Relaxed surfaces of AlBO3 (P6322)

Miller indices refer to the conventional cell with roughly a = 4.4 Å, c = 4.8 Å. A slab's termination, or an adsorbate's site, needn't be the most stable one. Unless it was free, the lattice is the bulk crystal's, which may come from another functional.

A (10-12) slab (12 Al, 12 B and 36 O atoms), relaxed in r2SCAN:
60
Lattice="4.4423 0 0 0 9.0279 0 0 0 25.2287" pbc="T T F"
O 3.99 3.765 6.826
O 1.129 6.572 6.972
O 3.138 7.971 6.999
B 2.407 6.874 7.323
B 0.043 2.638 7.397
Al 0.086 5.267 7.532
O 1.336 2.53 7.689
O 3.649 1.59 7.983
Al 4.152 8.92 8.101
O 3.022 5.968 8.237
O 1.399 0.115 8.808
O 0.753 4.741 9.124
Al 2.199 2.092 9.16
B 2.068 8.167 9.505
B 0.03 3.671 9.63
O 3.104 3.727 9.599
O 3.445 8.275 9.651
Al 2.258 5.428 9.964
O 1.413 7.156 10.14
O 0.685 2.657 10.257
O 2.871 1.437 10.923
O 3.719 5.977 11.031
Al 4.376 7.743 11.299
O 0.809 0.398 11.546
B 2.187 0.421 11.546
B 4.426 4.955 11.643
O 1.358 4.967 11.66
Al 4.408 2.13 11.925
O 3.731 3.935 12.242
O 2.856 8.438 12.215
O 1.51 2.667 12.987
O 0.635 7.193 13.014
Al 2.187 4.472 13.304
B 2.205 1.648 13.586
O 3.579 1.636 13.569
O 3.03 6.205 13.682
B 4.408 6.182 13.683
Al 2.155 7.887 13.93
O 1.498 0.626 14.198
O 0.649 5.166 14.306
O 2.907 3.946 14.972
O 3.634 8.475 15.088
Al 0.037 1.175 15.264
O 0.883 2.876 15.63
B 2.252 2.932 15.599
O 1.223 7.356 15.578
B 4.289 7.463 15.723
O 2.974 1.862 16.105
Al 4.42 4.511 16.069
O 3.62 6.488 16.42
O 0.801 0.635 16.991
Al 1.931 6.71 17.127
O 1.428 5.013 17.246
O 3.557 4.073 17.54
Al 2.307 1.336 17.697
B 2.264 3.965 17.831
B 0.186 8.757 17.906
O 0.917 7.659 18.229
O 3.35 0.031 18.257
O 1.769 2.838 18.402

A (11-22) slab (14 Al, 14 B and 42 O atoms), relaxed in r2SCAN:
70
Lattice="6.4835 0 0 0 7.6942 0 0 0 25.2449" pbc="T T F"
O 6.086 1.018 7.178
O 1.16 3.655 7.474
O 3.254 1.236 7.742
O 1.534 7.131 7.677
B 0.297 0.126 7.862
Al 2.577 2.848 8
O 4.169 3.59 8.093
Al 4.949 1.887 8.282
B 2.814 7.663 8.348
B 0.239 3.819 8.438
O 4.048 6.8 8.484
O 6.288 5.034 8.912
O 6.264 7.461 9.142
O 6.312 2.698 9.184
Al 4.403 5.039 9.342
Al 1.13 6.32 9.563
O 2.313 0.028 9.705
O 2.408 4.981 9.665
B 4.857 7.387 9.681
O 2.361 2.652 9.814
O 4.56 1.093 10.081
B 1.907 3.85 10.266
O 4.73 6.386 10.68
O 4.639 3.756 10.826
Al 2.782 1.202 10.966
Al 6.108 2.584 11.043
O 0.784 1.172 11.34
O 0.969 3.887 11.252
O 0.836 6.478 11.393
B 3.67 3.784 11.799
B 0.295 7.681 11.816
O 3.2 2.582 12.293
O 3.178 4.974 12.273
O 3.15 7.689 12.419
Al 1.256 5.142 12.622
Al 4.498 6.363 12.622
O 5.845 7.689 12.826
O 5.796 2.582 12.952
O 5.817 4.974 12.972
B 5.325 3.784 13.446
B 2.217 7.681 13.429
O 1.729 1.172 13.905
O 1.676 6.478 13.852
O 1.543 3.887 13.993
Al 2.887 2.584 14.202
Al 6.214 1.202 14.279
O 4.357 3.756 14.419
O 4.266 6.386 14.564
B 0.606 3.85 14.979
O 4.435 1.093 15.164
O 0.151 2.652 15.431
O 0.2 0.028 15.54
O 0.104 4.981 15.58
B 4.139 7.387 15.564
Al 1.382 6.32 15.682
Al 4.593 5.039 15.903
O 2.684 2.698 16.061
O 2.732 7.461 16.103
O 2.708 5.034 16.333
B 2.273 3.819 16.807
O 4.947 6.8 16.761
B 6.182 7.663 16.897
Al 4.047 1.887 16.963
Al 6.418 2.848 17.244
O 4.827 3.59 17.152
B 2.216 0.126 17.383
O 5.741 1.236 17.503
O 0.978 7.131 17.568
O 1.352 3.655 17.771
O 2.91 1.018 18.067
